Relaxed point defects in AlGa3P4 (P-43m)

Each is one defect in a periodic cell, named by the atoms that it adds and removes. Nearby atoms may have rearranged, and its site needn't be the most stable one. Unless it was free, the lattice is the bulk crystal's, which may come from another functional.

One P vacancy (Al6Ga18P23, charge +3), relaxed in r2SCAN:
47
Lattice="-5.4598 -5.4598 5.4598 -5.4598 5.4598 5.4598 -5.4598 0 -10.9196" pbc="T T T"
P -6.851 -1.388 -9.517
P -6.849 1.331 -6.808
Ga -7.891 -2.435 -5.761
Al -5.419 0.031 -5.438
Ga -8.218 2.717 -5.434
P -6.798 -1.348 -4.069
P -9.549 1.348 -4.097
Ga -10.881 2.716 -2.765
Ga -8.184 0.03 -2.734
Ga -2.742 -0.019 -2.743
Ga -5.431 2.703 -2.705
Ga -11.217 -2.431 -2.439
P -6.795 -4.06 -1.352
P -14.983 -1.384 -1.388
P -4.092 -1.364 -1.365
P -12.257 1.333 -1.394
P -6.824 1.364 -1.369
P -9.515 -1.351 -1.347
P -9.575 4.069 -1.344
Ga -8.185 -2.744 0.033
Al -10.883 0.033 0.033
Al -5.475 -0.018 -0.014
Ga -8.16 2.703 0.031
P -12.251 -1.395 1.331
P -4.119 1.36 1.342
P -9.537 -4.088 1.376
P -6.826 -1.369 1.362
P -9.525 1.358 1.384
P -6.819 4.102 1.367
Ga -5.465 -2.74 2.691
Ga -8.173 -0.018 2.74
Ga -2.768 0.033 2.69
Ga -10.866 2.718 2.717
Ga -5.477 2.704 2.703
Ga -13.344 -0.294 3.021
P -6.848 -4.054 4.077
P -9.552 -1.363 4.093
P -4.133 -1.354 4.072
P -6.821 1.363 4.094
Al -5.761 5.169 5.165
Ga -8.207 2.708 5.435
Ga -8.235 -2.741 5.464
Al -10.9 -0.015 5.472
Al -5.459 0.024 5.46
P -6.854 -1.344 6.791
P -9.565 1.378 6.813
Ga -8.23 0.037 8.161

One P vacancy (Al6Ga18P23, charge -3), loosely relaxed in r2SCAN:
47
Lattice="-5.4598 -5.4598 5.4598 -5.4598 5.4598 5.4598 -5.4598 0 -10.9196" pbc="T T T"
P -6.668 -1.215 -9.562
Ga -8.157 -0.01 -8.179
P -6.83 1.356 -6.8
Ga -8.495 -3.032 -5.462
Ga -8.17 2.733 -5.477
Al -5.508 -0.077 -5.448
Al -10.32 -4.867 -4.862
P -6.941 -1.485 -4.157
P -4.076 1.307 -4.079
P -9.552 1.376 -4.1
Ga -10.923 -3.044 -3.05
Ga -5.518 -2.751 -2.751
Ga -8.217 -0.068 -2.759
Ga -5.45 2.704 -2.758
Ga -10.93 2.735 -2.717
Ga -2.635 0.031 -2.646
P -9.624 -1.496 -1.496
P -4.093 -1.369 -1.366
P -6.828 1.33 -1.375
P -12.275 1.359 -1.397
P -9.541 4.059 -1.332
P -15.009 -1.201 -1.199
Ga -8.228 -2.766 -0.072
Al -10.932 -0.078 -0.084
Al -5.447 0.013 0.021
Ga -8.191 2.714 0.012
P -6.861 -1.376 1.332
P -9.572 1.325 1.34
P -12.253 -1.402 1.363
P -4.079 1.407 1.389
P -6.792 4.096 1.385
Ga -13.931 -0.002 2.438
Ga -5.492 -2.712 2.748
Ga -8.198 0.009 2.726
Ga -5.384 2.831 2.823
P -12.383 1.294 3.991
P -9.567 -1.366 4.086
P -4.107 -1.33 4.058
P -6.819 1.409 4.087
P -6.683 -4.104 4.238
Ga -8.16 -2.711 5.435
Al -10.95 0.036 5.419
Al -5.465 0.01 5.45
Ga -8.106 2.822 5.515
P -6.851 -1.335 6.811
P -9.561 1.403 6.808
Ga -8.193 -0.007 8.192

One P vacancy (Al6Ga18P23, charge +1), loosely relaxed in r2SCAN:
47
Lattice="-5.4598 -5.4598 5.4598 -5.4598 5.4598 5.4598 -5.4598 0 -10.9196" pbc="T T T"
P -6.798 -1.34 -9.544
P -6.832 1.327 -6.811
Ga -8.145 -2.713 -5.518
Ga -8.196 2.731 -5.462
Al -10.826 -5.394 -5.37
Al -5.455 -0.019 -5.449
P -6.838 -1.397 -4.084
P -9.555 1.354 -4.097
P -4.092 1.356 -4.082
Ga -11 -2.684 -2.666
Ga -8.181 0.004 -2.738
Ga -2.715 -0.01 -2.703
Ga -10.92 2.732 -2.739
Ga -5.462 2.731 -2.722
P -6.854 -4.099 -1.405
P -9.526 -1.389 -1.383
P -4.1 -1.366 -1.363
P -12.28 1.334 -1.38
P -6.82 1.359 -1.37
P -9.569 4.105 -1.386
P -15.007 -1.34 -1.337
Ga -8.185 -2.755 0.004
Al -10.909 -0.014 -0.016
Al -5.461 -0.001 0.01
Ga -8.162 2.744 -0.014
P -12.285 -1.364 1.339
P -9.541 1.366 1.341
P -6.825 -1.382 1.358
P -4.101 1.372 1.387
P -6.818 4.116 1.362
Ga -5.469 -2.749 2.72
Ga -13.676 -0.006 2.682
Ga -8.185 -0.006 2.717
Ga -2.733 -0.02 2.731
Ga -10.903 2.713 2.729
Ga -5.476 2.752 2.743
P -6.782 -4.101 4.133
P -9.551 -1.367 4.087
P -4.123 -1.387 4.105
P -6.825 1.366 4.089
Ga -8.201 -2.749 5.446
Al -10.92 0 5.436
Ga -8.169 2.748 5.443
Al -5.465 0.01 5.457
P -6.827 -1.378 6.797
P -9.546 1.375 6.806
Ga -8.202 -0.012 8.179

One P vacancy (Al6Ga18P23, charge -1), relaxed in r2SCAN:
47
Lattice="-5.4598 -5.4598 5.4598 -5.4598 5.4598 5.4598 -5.4598 0 -10.9196" pbc="T T T"
P -6.872 -1.349 -9.487
Ga -8.27 -0.119 -8.029
P -6.906 1.352 -6.812
P -9.551 -1.573 -6.597
Al -5.443 0.01 -5.537
Ga -8.216 2.767 -5.455
Al -10.942 -0.057 -5.403
Al -11.005 -5.14 -5.101
Ga -8.072 -3.111 -5.127
P -6.747 -1.386 -4.126
P -9.556 1.361 -4.097
Ga -11.037 -3.144 -3.112
Ga -8.174 -0.059 -2.778
Ga -13.668 0.014 -2.656
Ga -2.719 0.016 -2.722
Ga -10.885 2.774 -2.73
P -9.57 -1.576 -1.597
P -9.472 4.287 -1.567
P -12.198 1.348 -1.372
P -6.825 1.353 -1.395
P -4.061 -1.343 -1.338
P -15.095 -1.178 -1.16
Al -10.818 -0.124 -0.16
Ga -8.175 -2.736 -0.073
Ga -8.179 2.821 -0.109
Al -5.463 0.028 0.033
P -9.535 -4.095 1.333
P -12.212 -1.364 1.286
P -9.526 1.367 1.257
P -6.825 -1.374 1.363
P -6.818 4.116 1.364
P -4.128 1.366 1.477
Ga -13.533 0.345 2.318
Ga -10.92 -2.738 2.692
Ga -8.183 0.03 2.698
Ga -10.839 2.753 2.716
Ga -5.482 -2.735 2.794
Ga -5.467 2.822 2.837
P -12.227 1.391 4.042
P -6.871 -4.074 4.147
P -9.583 -1.349 4.072
P -6.816 1.357 4.127
Al -10.922 0.021 5.447
Ga -8.259 -2.709 5.482
Ga -8.181 2.73 5.497
P -6.908 -1.373 6.861
P -9.573 1.375 6.856

One P vacancy (Al6Ga18P23, charge -2, atomic moments summing to 0.5 μB), loosely relaxed in r2SCAN:
47
Lattice="-5.4598 -5.4598 5.4598 -5.4598 5.4598 5.4598 -5.4598 0 -10.9196" pbc="T T T"
P -6.758 -1.256 -9.535
Ga -8.224 -0.058 -8.105
P -6.885 1.357 -6.792
P -9.555 -1.463 -6.735
Al -5.5 -0.05 -5.484
Al -10.926 -0.033 -5.442
Ga -8.197 2.762 -5.448
Ga -8.325 -3.182 -5.264
Al -10.74 -4.986 -5.078
P -6.864 -1.477 -4.142
P -4.095 1.33 -4.103
P -9.557 1.366 -4.097
Ga -10.984 -3.146 -3.073
Ga -8.199 -0.079 -2.773
Ga -5.464 2.719 -2.76
Ga -13.631 0 -2.693
Ga -2.686 0.025 -2.697
Ga -10.899 2.766 -2.726
P -9.594 -1.56 -1.549
P -9.505 4.19 -1.45
P -4.073 -1.35 -1.358
P -6.834 1.339 -1.39
P -12.215 1.35 -1.386
P -15.046 -1.185 -1.19
Ga -8.203 -2.755 -0.059
Al -10.864 -0.109 -0.125
Ga -8.192 2.772 -0.055
Al -5.455 0.028 0.02
P -12.239 -1.362 1.335
P -6.842 -1.366 1.341
P -9.543 1.345 1.297
P -4.104 1.395 1.428
P -6.805 4.108 1.372
Ga -13.693 0.25 2.433
Ga -8.183 0.028 2.713
Ga -10.9 2.73 2.716
Ga -5.481 -2.713 2.754
Ga -5.433 2.827 2.829
P -9.574 -1.35 4.078
P -12.263 1.36 4.063
P -6.814 1.385 4.116
P -6.795 -4.075 4.163
Ga -8.213 -2.703 5.455
Al -10.91 0.031 5.455
Ga -8.136 2.79 5.505
P -6.865 -1.374 6.835
P -9.539 1.393 6.841

One Ga vacancy (Al6Ga17P24, charge -3), relaxed in r2SCAN:
47
Lattice="-5.4598 -5.4598 5.4598 -5.4598 5.4598 5.4598 -5.4598 0 -10.9196" pbc="T T T"
P -6.806 -1.341 -9.547
Ga -8.141 0.027 -8.095
P -6.724 1.428 -6.917
P -9.557 -1.374 -6.791
Al -5.549 0.028 -5.496
Ga -8.132 2.635 -5.521
Ga -8.246 -2.825 -5.402
P -6.847 -1.374 -4.085
P -9.551 1.355 -4.099
P -9.657 -4.026 -4.003
P -12.194 -1.434 -4.024
Ga -5.492 -2.721 -2.715
Ga -8.25 -0.049 -2.667
Ga -2.73 0.028 -2.73
Ga -10.919 2.705 -2.731
P -6.863 -4.095 -1.362
P -14.989 -1.372 -1.377
P -9.642 -1.431 -1.438
P -4.09 -1.357 -1.352
P -12.284 1.355 -1.36
P -6.811 1.377 -1.374
P -9.57 4.119 -1.375
Ga -8.251 -2.643 -0.051
Al -16.287 0.029 0.036
Al -10.862 -0.042 -0.049
Al -5.455 0.024 0.018
Ga -8.209 2.737 -0.024
P -9.555 -4.101 1.337
P -12.282 -1.375 1.332
P -6.82 -1.361 1.377
P -9.572 1.387 1.373
P -4.056 1.365 1.362
P -6.83 4.102 1.352
Ga -13.698 0.03 2.631
Ga -10.917 -2.721 2.698
Ga -8.19 0.023 2.729
Ga -5.427 2.74 2.714
Ga -5.458 -2.722 2.76
P -6.821 -4.101 4.121
P -9.558 -1.36 4.085
P -6.807 1.387 4.085
Al -10.926 0.024 5.443
Ga -8.127 -2.645 5.507
Al -5.517 -0.04 5.51
Ga -8.169 2.738 5.482
P -9.564 1.375 6.832
Ga -8.124 -0.049 8.124

One Ga vacancy (Al6Ga17P24, charge -2, atomic moments summing to 0.5 μB), relaxed in r2SCAN:
47
Lattice="-5.4598 -5.4598 5.4598 -5.4598 5.4598 5.4598 -5.4598 0 -10.9196" pbc="T T T"
P -6.811 -1.328 -9.552
Ga -8.15 0.055 -8.138
P -6.793 1.466 -6.852
P -9.535 -1.359 -6.803
Al -5.501 0.053 -5.497
Ga -8.195 2.696 -5.472
Al -10.855 -5.396 -5.418
Ga -8.194 -2.791 -5.445
Al -10.965 -0.064 -5.408
P -6.823 -1.359 -4.109
P -9.573 1.344 -4.087
P -9.602 -3.982 -4.042
P -12.233 -1.473 -4.041
Ga -13.592 -0.062 -2.776
Ga -5.476 2.726 -2.763
Ga -5.474 -2.726 -2.728
Ga -8.249 -0.07 -2.699
Ga -2.725 0.009 -2.729
Ga -10.92 2.729 -2.731
P -6.841 -4.089 -1.355
P -9.61 -1.468 -1.405
P -4.088 -1.364 -1.353
P -12.264 1.345 -1.38
P -6.833 1.356 -1.383
P -9.559 4.128 -1.377
Ga -8.207 -2.671 -0.017
Al -10.878 -0.058 -0.048
Al -5.462 0.014 0.008
Ga -8.205 2.731 -0.023
P -12.298 -1.36 1.349
P -4.076 1.369 1.35
P -9.542 -4.097 1.351
P -6.805 -1.365 1.382
P -9.566 1.366 1.359
P -6.827 4.093 1.354
Ga -8.192 0.005 2.728
Ga -13.688 0.06 2.662
Ga -5.442 2.729 2.727
Ga -5.44 -2.726 2.761
P -6.827 -4.094 4.111
P -9.575 -1.368 4.077
P -6.812 1.362 4.097
Ga -8.167 -2.669 5.475
Al -10.917 0.016 5.45
Ga -8.17 2.732 5.478
P -9.549 1.364 6.838
P -9.559 -1.352 9.556

One Al vacancy (Al5Ga18P24, charge -3), relaxed in r2SCAN:
47
Lattice="-5.4598 -5.4598 5.4598 -5.4598 5.4598 5.4598 -5.4598 0 -10.9196" pbc="T T T"
P -6.821 1.349 -6.859
P -9.553 -1.378 -6.823
Ga -8.234 2.762 -5.563
Al -10.915 -0.014 -5.463
Al -5.459 0.006 -5.492
Ga -8.25 -2.785 -5.397
P -9.648 -4.185 -4.186
P -12.173 4.173 -4.2
P -6.813 -1.353 -4.104
P -9.561 1.388 -4.105
Ga -10.858 -2.783 -2.791
Ga -11.016 2.754 -2.773
Ga -5.455 -2.707 -2.714
Ga -13.701 -0.102 -2.676
Ga -8.204 0.007 -2.749
Ga -2.666 0.08 -2.682
P -4.058 -1.364 -1.366
P -9.566 -1.349 -1.358
P -12.311 1.349 -1.355
P -6.822 1.371 -1.376
P -9.555 4.09 -1.394
Ga -8.186 -2.712 -0.003
Al -10.944 0.008 0.006
Al -5.431 0.006 -0.011
Ga -8.187 2.757 -0.004
P -4.064 1.349 1.349
P -9.557 -4.094 1.351
P -12.315 -1.365 1.358
P -6.81 -1.347 1.355
P -9.551 1.372 1.371
P -6.819 4.087 1.39
Ga -10.92 -2.706 2.709
Ga -2.672 -0.1 2.669
Ga -8.172 0.008 2.745
Ga -13.705 0.079 2.674
Ga -5.514 -2.782 2.783
Ga -5.357 2.755 2.769
P -9.56 -1.355 4.102
P -12.276 1.363 4.107
P -6.811 1.387 4.101
P -6.722 -4.185 4.179
P -4.203 4.177 4.197
Ga -8.12 -2.787 5.392
Al -10.915 0.004 5.49
Ga -8.14 2.76 5.554
P -6.816 -1.377 6.816
P -9.55 1.349 6.854

One Al vacancy (Al5Ga18P24, charge -2, atomic moments summing to 0.5 μB), relaxed in r2SCAN:
47
Lattice="-5.4598 -5.4598 5.4598 -5.4598 5.4598 5.4598 -5.4598 0 -10.9196" pbc="T T T"
P -6.79 -1.265 -9.582
P -6.831 1.366 -6.842
Al -5.476 -0.007 -5.49
Ga -8.225 2.79 -5.541
Ga -8.255 -2.815 -5.424
P -9.627 -4.223 -4.142
P -6.837 -1.379 -4.115
P -9.552 1.398 -4.115
P -4.115 1.36 -4.115
Ga -10.871 -2.793 -2.786
Ga -8.202 0.002 -2.754
Ga -10.956 2.774 -2.769
Ga -5.46 -2.717 -2.725
Ga -13.653 -0.086 -2.716
Ga -2.704 0.062 -2.714
P -9.561 -1.36 -1.369
P -4.076 -1.358 -1.38
P -12.291 1.362 -1.383
P -6.823 1.363 -1.375
P -9.541 4.094 -1.379
P -15.074 -1.244 -1.297
Ga -8.192 -2.724 -0.002
Al -10.931 0.009 -0.001
Al -5.443 -0.001 -0.001
Ga -8.178 2.746 0
P -12.299 -1.358 1.366
P -6.811 -1.371 1.367
P -9.544 1.368 1.37
P -4.087 1.369 1.358
P -6.819 4.099 1.382
Ga -10.915 -2.712 2.716
Ga -8.169 0.003 2.745
Ga -2.734 -0.035 2.723
Ga -13.666 0.057 2.71
Ga -5.505 -2.81 2.786
Ga -5.376 2.793 2.768
P -9.547 -1.362 4.106
P -4.112 -1.396 4.108
P -12.264 1.367 4.111
P -6.805 1.401 4.093
P -6.762 -4.225 4.161
Ga -8.129 -2.799 5.398
Al -10.899 0.007 5.487
Al -5.457 0.002 5.455
Ga -8.147 2.78 5.501
P -6.8 -1.395 6.795
P -9.525 1.363 6.846

One interstitial P atom (Al6Ga18P25, charge +1), relaxed in r2SCAN:
49
Lattice="-5.4598 -5.4598 5.4598 -5.4598 5.4598 5.4598 -5.4598 0 -10.9196" pbc="T T T"
P -6.724 1.223 -6.935
Ga -8.18 -2.672 -5.468
Al -5.382 -0.057 -5.474
Ga -8.243 1.859 -5.394
P -8.762 3.985 -4.988
P -9.562 -3.968 -4.067
P -6.786 -1.359 -4.094
P -9.723 1 -3.906
Ga -10.828 2.81 -2.807
Ga -5.411 -2.678 -2.715
Ga -10.945 -2.613 -2.719
Ga -2.709 0.051 -2.732
Ga -8.136 -0.132 -2.614
P -4.061 -1.298 -1.379
P -6.818 1.391 -1.392
P -12.24 1.493 -1.411
P -9.454 4.119 -1.396
P -6.783 -3.963 -1.291
P -9.571 -1.374 -1.269
Al -10.846 0.179 -0.062
Al -5.452 0.036 -0.02
Ga -8.113 2.778 0.004
Ga -8.193 -2.697 0.079
P -9.563 -4.088 1.358
P -6.824 -1.298 1.36
P -12.243 -1.053 1.363
P -4.089 1.381 1.353
P -9.499 1.457 1.368
P -6.768 4.151 1.381
Ga -2.723 -0.06 2.63
Ga -10.965 -2.706 2.659
Ga -5.464 -2.684 2.687
Ga -8.173 0.055 2.716
Ga -5.408 2.749 2.736
Ga -13.623 0.213 2.833
P -9.606 -1.308 4.03
P -6.857 -3.989 4.066
P -4.084 -1.354 4.051
P -6.792 1.399 4.092
Al -5.484 -5.291 5.449
Ga -8.276 -2.698 5.408
Al -5.543 -0.108 5.408
Ga -8.166 2.785 5.402
Al -10.9 0.059 5.451
P -6.769 4.118 6.735
P -6.913 -1.374 6.802
P -9.538 1.461 6.761
Ga -8.094 0.191 8.075
P -9.567 -1.042 9.403

One interstitial P atom (Al6Ga18P25, charge +3), relaxed in r2SCAN:
49
Lattice="-5.4598 -5.4598 5.4598 -5.4598 5.4598 5.4598 -5.4598 0 -10.9196" pbc="T T T"
P -6.833 1.339 -6.829
Ga -8.224 -2.517 -5.429
Al -5.478 0.036 -5.412
Ga -8.227 2.596 -5.438
P -9.559 -4.081 -4.094
P -6.829 -1.306 -4.034
P -9.603 1.338 -4.04
Ga -10.881 2.833 -2.769
Ga -5.484 -2.702 -2.695
Ga -8.197 0.031 -2.679
Ga -2.77 0.013 -2.701
Ga -11.014 -2.628 -2.641
Ga -5.407 2.688 -2.626
P -6.832 -4.038 -1.305
P -9.542 -1.367 -1.345
P -15.03 -1.321 -1.313
P -4.136 -1.332 -1.347
P -12.342 1.378 -1.312
P -6.862 1.403 -1.327
P -9.591 4.102 -1.292
P -13.668 0.036 0.03
Al -10.804 0.033 0.034
Al -5.492 0.019 0.024
Al -0.176 0.029 0.023
Ga -8.2 -2.704 0.063
Ga -8.2 2.741 0.057
P -9.576 -4.065 1.389
P -1.444 -1.368 1.399
P -12.34 -1.321 1.364
P -6.85 -1.328 1.396
P -9.559 1.41 1.43
P -4.118 1.391 1.376
P -6.854 4.129 1.396
Ga -5.504 -2.7 2.745
Ga -2.783 0.027 2.736
Ga -5.561 2.681 2.679
Ga -8.209 0.013 2.759
Ga -13.674 0.038 2.925
P -6.881 -4.048 4.088
P -9.585 -1.327 4.126
P -4.154 -1.31 4.089
P -6.867 1.401 4.125
Ga -8.24 -2.718 5.465
Al -10.952 0.016 5.49
Al -5.505 0.039 5.462
Ga -8.248 2.755 5.452
P -6.843 -1.358 6.808
P -9.611 1.421 6.823
Ga -8.234 0.031 8.054

One interstitial P atom (Al6Ga18P25, charge -1), loosely relaxed in r2SCAN:
49
Lattice="-5.4598 -5.4598 5.4598 -5.4598 5.4598 5.4598 -5.4598 0 -10.9196" pbc="T T T"
P -6.892 1.378 -6.856
Ga -8.177 -2.713 -5.489
Al -5.525 0.035 -5.478
Ga -8.23 2.759 -5.48
P -9.58 -4.084 -4.199
P -6.941 -1.253 -4.078
P -9.621 1.415 -4.106
P -4.164 1.375 -4.093
Ga -10.938 -2.789 -2.797
Ga -2.841 0.016 -2.691
Ga -8.307 0.06 -2.718
Ga -5.544 2.727 -2.747
Ga -10.988 2.757 -2.743
Ga -5.617 -2.529 -2.577
P -9.623 4.265 -1.517
P -6.879 -4.093 -1.364
P -9.625 -1.431 -1.44
P -12.312 1.329 -1.403
P -6.939 1.44 -1.364
P -4.207 -1.263 -1.241
Ga -8.29 2.963 -0.11
Ga -8.244 -2.726 0.018
Al -10.868 -0.01 -0.004
Al -0.056 -0.034 -0.002
Al -5.692 0.048 0.116
P -8.774 0.406 1.039
P -10.148 2.09 0.986
P -12.299 -1.329 1.328
P -1.451 -1.357 1.371
P -4.216 1.338 1.432
P -6.923 4.129 1.405
P -6.765 -1.556 1.471
Ga -13.668 0.079 2.619
Ga -5.42 -2.873 2.794
Ga -2.819 -0.012 2.75
Ga -5.565 2.721 2.751
Ga -8.092 -0.289 3.023
P -6.895 -4.133 4.139
P -4.144 -1.383 4.109
P -4.163 4.091 4.075
P -9.664 -1.474 4.216
P -6.883 1.363 4.173
Ga -8.274 -2.811 5.538
Al -11 -0.008 5.486
Al -5.501 -0.008 5.495
Ga -8.289 2.741 5.489
P -6.872 -1.414 6.819
P -9.57 1.289 6.826
Ga -8.209 -0.034 8.175

One interstitial P atom (Al6Ga18P25, charge -3), loosely relaxed in r2SCAN:
49
Lattice="-5.4598 -5.4598 5.4598 -5.4598 5.4598 5.4598 -5.4598 0 -10.9196" pbc="T T T"
Ga -8.195 -0.005 -8.177
P -9.499 -1.418 -6.797
P -6.83 1.346 -6.808
Ga -8.19 2.72 -5.453
Al -10.847 -0.043 -5.403
Al -5.586 -0.068 -5.344
Ga -8.176 -2.645 -5.241
P -9.603 -4.136 -4.073
P -4.122 1.346 -4.098
P -9.638 1.474 -4.079
P -7.115 -0.933 -3.805
Ga -5.664 -2.646 -2.763
Ga -2.748 -0.017 -2.756
Ga -10.911 -2.749 -2.699
Ga -11.067 2.715 -2.732
Ga -5.472 2.716 -2.73
Ga -8.392 0.309 -2.48
P -12.324 1.104 -1.67
P -6.875 -4.123 -1.358
P -4.131 -1.391 -1.414
P -9.612 -1.347 -1.286
P -9.656 4.045 -1.283
P -6.803 1.472 -1.232
Ga -8.202 -2.746 0.012
Al -5.474 -0.038 -0.003
Al -10.96 0.041 0.053
Ga -8.232 2.701 0.135
P -11.494 2.193 0.545
P -1.419 -1.345 1.32
P -6.721 -1.491 1.377
P -12.315 -1.381 1.393
P -9.27 1.108 1.449
P -4.109 1.333 1.369
P -6.815 4.098 1.385
Ga -5.358 -2.823 2.728
Ga -5.471 2.697 2.74
Ga -13.721 -0.059 2.774
Ga -7.986 -0.119 2.803
P -6.808 -4.148 4.047
P -9.515 -1.413 4.096
P -6.748 1.319 4.168
Ga -8.182 -2.834 5.414
Al -10.951 -0.034 5.396
Ga -8.211 2.704 5.412
Al -5.451 5.435 5.435
P -6.793 -1.504 6.733
P -9.573 1.297 6.725
Ga -8.221 -0.127 7.972
P -9.545 -1.385 9.509

One interstitial P atom (Al6Ga18P25, charge +2, atomic moments summing to 0.6 μB), loosely relaxed in r2SCAN:
49
Lattice="-5.4598 -5.4598 5.4598 -5.4598 5.4598 5.4598 -5.4598 0 -10.9196" pbc="T T T"
P -6.685 1.229 -6.972
Ga -8.173 -2.667 -5.478
Al -5.373 -0.049 -5.464
Ga -8.159 1.949 -5.465
P -8.87 4.066 -4.845
P -9.545 -3.992 -4.094
P -6.789 -1.35 -4.103
P -9.671 1.116 -3.965
Ga -10.913 -2.614 -2.753
Ga -13.561 0.152 -2.815
Ga -5.468 2.719 -2.755
Ga -10.871 2.82 -2.768
Ga -5.41 -2.67 -2.725
Ga -2.718 0.049 -2.735
Ga -8.119 -0.085 -2.649
P -4.065 -1.302 -1.376
P -6.811 1.391 -1.378
P -12.253 1.471 -1.403
P -9.461 4.112 -1.387
P -6.765 -3.968 -1.301
P -9.559 -1.354 -1.32
Al -10.86 0.146 -0.073
Ga -8.175 -2.676 0.048
Al -5.443 0.036 -0.014
Ga -8.132 2.756 0.011
P -9.548 -4.07 1.34
P -12.255 -1.139 1.349
P -6.817 -1.294 1.358
P -9.525 1.431 1.366
P -4.086 1.398 1.36
P -6.789 4.144 1.38
Ga -2.735 -0.051 2.632
Ga -5.46 -2.679 2.683
Ga -8.184 0.043 2.708
Ga -5.469 2.716 2.726
Ga -13.621 0.204 2.854
P -6.859 -3.986 4.048
P -9.595 -1.309 4.041
P -4.081 -1.349 4.053
P -6.823 1.388 4.096
Al -5.536 -5.289 5.446
Ga -8.252 -2.69 5.418
Al -5.522 -0.073 5.393
Ga -8.186 2.769 5.416
Al -10.903 0.042 5.459
P -6.79 4.111 6.746
P -6.879 -1.357 6.801
P -9.546 1.431 6.787
P -9.545 -1.134 9.465

One interstitial Ga atom (Al6Ga19P24, charge +3), relaxed in r2SCAN:
49
Lattice="-5.4598 -5.4598 5.4598 -5.4598 5.4598 5.4598 -5.4598 0 -10.9196" pbc="T T T"
P -6.81 1.321 -6.853
Ga -8.188 -2.574 -5.463
Ga -8.187 2.59 -5.465
Al -5.449 0.004 -5.445
P -9.573 -4.092 -4.097
P -6.793 -1.349 -4.071
P -9.565 1.322 -4.073
Ga -10.845 2.807 -2.812
Ga -10.992 -2.652 -2.655
Ga -8.159 -0.001 -2.719
Ga -2.743 -0.015 -2.734
Ga -5.36 2.65 -2.644
P -9.508 -1.386 -1.376
P -4.101 -1.357 -1.37
P -12.269 1.363 -1.369
P -6.826 1.369 -1.36
P -6.797 -4.066 -1.346
P -9.562 4.07 -1.332
Ga -8.165 -2.731 0.024
Ga -13.648 0.006 0.002
Al -10.774 0.007 0.001
Al -5.46 -0.009 -0.001
Al -0.145 0.007 -0.007
Ga -8.171 2.718 0.012
P -9.543 -4.094 1.352
P -12.272 -1.363 1.356
P -6.82 -1.358 1.366
P -1.41 -1.39 1.37
P -9.522 1.381 1.39
P -4.091 1.37 1.354
P -6.831 4.115 1.354
Ga -5.557 2.65 2.639
Ga -5.477 -2.73 2.717
Ga -8.174 -0.011 2.727
Ga -2.758 0 2.711
Ga -10.9 2.729 2.734
Ga -13.643 0.012 2.877
P -6.856 -4.079 4.061
P -9.542 -1.345 4.1
P -4.122 -1.349 4.065
P -6.831 1.365 4.104
P -4.102 4.099 4.096
Ga -8.205 -2.742 5.442
Al -5.465 0.004 5.44
Ga -8.214 2.727 5.426
Al -10.917 -0.004 5.457
P -6.814 -1.389 6.785
P -9.579 1.393 6.8
Ga -8.198 0.007 8.035

One interstitial Ga atom (Al6Ga19P24, charge +1), loosely relaxed in r2SCAN:
49
Lattice="-5.4598 -5.4598 5.4598 -5.4598 5.4598 5.4598 -5.4598 0 -10.9196" pbc="T T T"
P -6.81 -1.357 -9.55
P -6.817 1.358 -6.834
Ga -8.319 -2.618 -5.616
Ga -8.199 2.701 -5.474
Al -5.471 0.011 -5.446
P -9.566 -4.111 -4.105
P -6.832 -1.357 -4.09
P -9.557 1.352 -4.093
P -4.083 1.355 -4.097
Ga -10.934 -2.739 -2.75
Ga -10.945 2.693 -2.751
Ga -8.197 0.008 -2.722
Ga -2.683 0.029 -2.74
Ga -5.448 2.701 -2.722
Ga -5.307 -2.616 -2.602
P -9.526 -1.419 -1.404
P -12.305 1.343 -1.403
P -6.826 1.356 -1.362
P -4.002 -1.268 -1.281
P -9.64 3.981 -1.274
Al -10.858 -0.077 -0.064
Ga -8.188 -2.744 0.001
Al -5.462 0.031 0.028
Ga -8.157 2.701 0.037
P -6.831 -1.363 1.345
P -12.29 -1.417 1.369
P -9.523 1.346 1.385
Ga -12.324 1.4 1.403
P -4.089 1.397 1.357
P -6.81 4.098 1.368
Ga -5.474 -2.729 2.688
Ga -2.716 0.036 2.688
Ga -5.454 2.733 2.732
Ga -8.174 -0.026 2.753
Ga -13.777 -0.162 2.855
P -4.174 -1.267 3.995
P -6.796 -4.076 4.089
P -9.547 -1.384 4.088
P -12.281 1.347 4.107
P -6.834 1.383 4.089
P -4.091 4.08 4.09
Ga -8.181 -2.729 5.444
Al -5.457 5.44 5.432
Al -10.893 -0.022 5.457
Al -5.489 0.029 5.458
Ga -8.162 2.732 5.484
P -6.822 -1.369 6.808
P -9.551 1.37 6.812
Ga -8.212 -0.031 8.164

One interstitial Ga atom (Al6Ga19P24, charge +2, atomic moments summing to 0.6 μB), relaxed in r2SCAN:
49
Lattice="-5.4598 -5.4598 5.4598 -5.4598 5.4598 5.4598 -5.4598 0 -10.9196" pbc="T T T"
P -6.81 1.328 -6.852
Ga -8.188 -2.582 -5.464
Ga -8.188 2.601 -5.463
Al -5.448 0.009 -5.45
P -9.582 -4.064 -4.081
P -6.797 -1.339 -4.073
P -9.565 1.326 -4.076
Ga -10.859 2.801 -2.798
Ga -10.976 -2.657 -2.67
Ga -8.173 -0.003 -2.715
Ga -2.731 -0.018 -2.736
Ga -5.387 2.655 -2.66
P -9.521 -1.381 -1.362
P -4.096 -1.359 -1.372
P -12.254 1.396 -1.387
P -6.829 1.358 -1.354
P -6.798 -4.067 -1.344
P -9.558 4.083 -1.339
Ga -8.172 -2.734 0.025
Ga -13.647 0.002 -0.001
Al -10.803 0.01 0.006
Al -5.46 -0.012 -0.002
Al -0.115 0.009 -0.011
Ga -8.177 2.717 0.008
P -4.088 1.357 1.347
P -9.539 -4.102 1.361
P -12.254 -1.385 1.384
P -6.823 -1.359 1.366
P -1.398 -1.382 1.356
P -9.531 1.381 1.391
P -6.828 4.094 1.354
Ga -5.473 -2.725 2.718
Ga -8.187 -0.017 2.731
Ga -2.744 -0.002 2.708
Ga -10.904 2.735 2.734
Ga -5.527 2.654 2.653
Ga -13.642 0.014 2.86
P -6.846 -4.079 4.063
P -9.55 -1.364 4.103
P -4.119 -1.339 4.065
P -6.837 1.358 4.093
P -4.121 4.075 4.07
Ga -8.199 -2.743 5.446
Al -5.47 0.008 5.444
Ga -8.206 2.725 5.427
Al -10.92 -0.01 5.458
P -6.818 -1.378 6.793
P -9.579 1.393 6.798
Ga -8.196 0.014 8.054
